Relaxed structures: P6222 NbSi2(0001) on P63/mmc Ru(10-11)

4 cells of NbSi2(0001) on 6 of Ru(10-11), with [1-100] along [1-210]; the film is strained by +1.7% and −2.3% in the plane and +0.3% along its normal. The learned potential PET-MAD placed the film on the substrate, for up to three pairs of terminations. DFT then relaxed up to 6 Å on each side of the interface, with the rest of the substrate held and the rest of the film rigid, and the same atoms of each slab alone.

The interface (24 Nb, 72 Ru and 48 Si atoms), relaxed in r2SCAN+rVV10:
144
Lattice="-8.0975 0 0 0 -9.7305 0 0 0 38.4" pbc="T T F"
Ru -5.4 -5.038 7.526
Ru -2.7 -5.038 7.526
Ru -0.001 -5.038 7.526
Ru -6.749 -0.173 7.526
Ru -4.05 -0.173 7.526
Ru -1.351 -0.173 7.526
Ru -6.748 -7.259 7.81
Ru -4.049 -7.259 7.81
Ru -1.35 -7.259 7.81
Ru -5.398 -2.393 7.81
Ru -2.699 -2.393 7.81
Ru 0 -2.393 7.81
Ru -5.4 -8.813 9.482
Ru -2.701 -8.813 9.482
Ru -0.002 -8.813 9.482
Ru -6.75 -3.947 9.482
Ru -4.051 -3.947 9.482
Ru -1.352 -3.947 9.482
Ru -5.399 -6.187 9.786
Ru -2.7 -6.187 9.786
Ru 0 -6.187 9.786
Ru -6.748 -1.321 9.786
Ru -4.049 -1.321 9.786
Ru -1.35 -1.321 9.786
Ru -6.749 -7.674 11.536
Ru -4.049 -7.674 11.536
Ru -1.35 -7.674 11.536
Ru -5.399 -2.808 11.536
Ru -2.7 -2.808 11.536
Ru -0.001 -2.808 11.536
Ru -6.748 -5.054 11.872
Ru -4.049 -5.054 11.872
Ru -1.35 -5.054 11.872
Ru -5.399 -0.189 11.872
Ru -2.7 -0.189 11.872
Ru -0.001 -0.189 11.872
Ru -5.399 -6.552 13.566
Ru -8.093 -6.548 13.588
Ru -2.704 -6.545 13.587
Ru -6.753 -1.68 13.591
Ru -4.045 -1.677 13.588
Ru -1.349 -1.684 13.567
Ru -6.753 -8.795 13.894
Ru -4.058 -8.791 13.891
Ru -1.36 -8.798 13.899
Ru -8.092 -3.929 13.895
Ru -5.388 -3.932 13.898
Ru -2.69 -3.922 13.892
Ru -6.74 -5.373 15.607
Ru -4.03 -5.369 15.623
Ru -1.339 -5.408 15.639
Ru -5.411 -0.543 15.646
Ru -2.719 -0.505 15.626
Ru -0.008 -0.51 15.613
Ru -5.356 -7.661 15.922
Ru -1.389 -2.795 15.917
Ru -8.089 -7.669 16.002
Ru -2.664 -7.66 16.008
Ru -6.755 -2.802 16.001
Ru -4.08 -2.791 16.006
Ru -0.028 -4.296 17.646
Ru -6.714 -9.159 17.653
Ru -4.046 -9.18 17.656
Ru -2.697 -4.316 17.656
Ru -1.327 -9.174 17.925
Ru -6.748 -6.571 17.872
Ru -4.113 -6.571 17.911
Ru -5.421 -4.312 17.895
Ru -8.096 -1.707 17.886
Ru -2.632 -1.708 17.909
Ru -1.354 -6.534 18.075
Ru -5.383 -1.671 18.101
Si -5.942 -7.877 19.762
Si -0.782 -3.021 19.774
Si -0.522 -7.852 19.855
Si -2.062 -5.266 19.916
Si -6.211 -3.024 19.854
Si -4.659 -0.377 19.924
Nb -3.261 -7.827 19.985
Nb -7.447 -5.393 20.042
Si -4.744 -5.421 19.956
Nb -3.463 -2.968 19.988
Si -1.983 -0.6 19.962
Nb -7.378 -0.527 20.04
Nb -7.395 -7.838 22.14
Nb -7.427 -2.967 22.141
Si -1.947 -7.895 22.167
Si -4.714 -7.755 22.154
Si -6.028 -5.489 22.172
Nb -3.364 -5.403 22.164
Si -0.716 -5.317 22.189
Si -2.007 -3.037 22.154
Si -4.77 -2.908 22.171
Si -6.017 -0.598 22.192
Nb -3.357 -0.536 22.167
Si -0.684 -0.473 22.18
Nb -5.375 -9.049 24.356
Si -2.622 -9.041 24.353
Si -0.033 -9.048 24.352
Si -6.678 -6.622 24.357
Si -4.091 -6.624 24.356
Nb -1.329 -6.62 24.365
Nb -5.393 -4.184 24.358
Si -2.635 -4.18 24.357
Si -0.04 -4.182 24.354
Si -6.685 -1.753 24.353
Si -4.095 -1.765 24.355
Nb -1.339 -1.752 24.352
Nb -3.36 -7.835 26.543
Nb -7.409 -5.402 26.543
Nb -3.36 -2.969 26.543
Nb -7.409 -0.537 26.543
Si -0.685 -7.891 26.553
Si -6.033 -7.78 26.557
Si -4.734 -5.459 26.553
Si -1.985 -5.347 26.557
Si -0.685 -3.026 26.553
Si -6.033 -2.914 26.557
Si -4.734 -0.593 26.553
Si -1.985 -0.482 26.557
Si -1.982 -7.897 28.739
Nb -7.409 -7.834 28.749
Si -4.736 -7.772 28.738
Si -6.031 -5.464 28.739
Nb -3.36 -5.402 28.749
Si -0.687 -5.34 28.738
Nb -7.409 -2.969 28.749
Si -1.982 -3.032 28.739
Si -4.736 -2.907 28.738
Si -6.031 -0.599 28.739
Nb -3.36 -0.536 28.749
Si -0.687 -0.474 28.738
Si -0.019 -9.127 30.93
Nb -5.378 -9.05 30.855
Si -2.642 -8.976 30.934
Si -4.068 -6.694 30.93
Nb -1.329 -6.617 30.855
Si -6.691 -6.543 30.934
Si -0.019 -4.261 30.93
Nb -5.378 -4.184 30.855
Si -2.642 -4.111 30.934
Si -4.068 -1.829 30.93
Nb -1.329 -1.752 30.855
Si -6.691 -1.678 30.934

The strained slab of P6222 NbSi2(0001) alone (24 Nb and 48 Si atoms), relaxed in r2SCAN+rVV10:
72
Lattice="-8.0975 0 0 0 -9.7305 0 0 0 24" pbc="T T F"
Si -0.352 -3.388 6.232
Si -2.311 -0.149 6.23
Si -6.386 -8.262 6.252
Si -4.377 -5.004 6.255
Si -5.979 -3.031 6.441
Si -4.783 -0.505 6.442
Si -0.727 -7.862 6.456
Si -1.937 -5.405 6.457
Nb -3.608 -7.655 6.583
Nb -7.151 -5.613 6.583
Nb -3.079 -2.76 6.591
Nb -7.68 -0.777 6.591
Nb -7.439 -7.882 8.735
Si -2.029 -7.894 8.669
Nb -3.318 -5.385 8.737
Si -0.631 -5.373 8.668
Nb -7.364 -3.031 8.711
Si -4.67 -2.901 8.675
Si -6.087 -0.636 8.675
Nb -3.394 -0.505 8.71
Si -4.754 -7.766 8.772
Si -6.002 -5.501 8.77
Si -1.926 -3.049 8.769
Si -0.733 -0.488 8.77
Nb -5.399 -9.078 10.902
Si -2.633 -9.057 10.908
Si -0.051 -9.071 10.904
Si -6.684 -6.639 10.909
Si -4.073 -6.63 10.908
Nb -1.33 -6.634 10.895
Nb -5.359 -4.191 10.902
Si -2.608 -4.197 10.906
Si -0.026 -4.212 10.907
Si -6.67 -1.772 10.894
Si -4.086 -1.767 10.892
Nb -1.33 -1.769 10.935
Nb -3.355 -7.85 13.089
Si -0.679 -7.907 13.1
Si -6.028 -7.795 13.103
Si -4.728 -5.474 13.1
Nb -7.404 -5.418 13.089
Si -1.979 -5.363 13.103
Nb -3.355 -2.985 13.089
Si -0.679 -3.042 13.1
Si -6.028 -2.93 13.103
Nb -7.404 -0.552 13.089
Si -4.728 -0.609 13.1
Si -1.979 -0.497 13.103
Si -1.977 -7.913 15.286
Nb -7.403 -7.85 15.296
Si -4.73 -7.788 15.284
Si -6.025 -5.48 15.286
Nb -3.355 -5.417 15.296
Si -0.681 -5.355 15.284
Nb -7.403 -2.985 15.296
Si -1.977 -3.047 15.286
Si -4.73 -2.923 15.284
Si -6.025 -0.615 15.286
Nb -3.355 -0.552 15.296
Si -0.681 -0.49 15.284
Nb -5.373 -9.065 17.401
Nb -1.324 -6.632 17.401
Nb -5.373 -4.2 17.401
Nb -1.324 -1.767 17.401
Si -0.014 -9.142 17.477
Si -2.637 -8.991 17.481
Si -4.063 -6.71 17.477
Si -6.685 -6.559 17.481
Si -0.014 -4.277 17.477
Si -2.637 -4.126 17.481
Si -4.063 -1.844 17.477
Si -6.685 -1.694 17.481
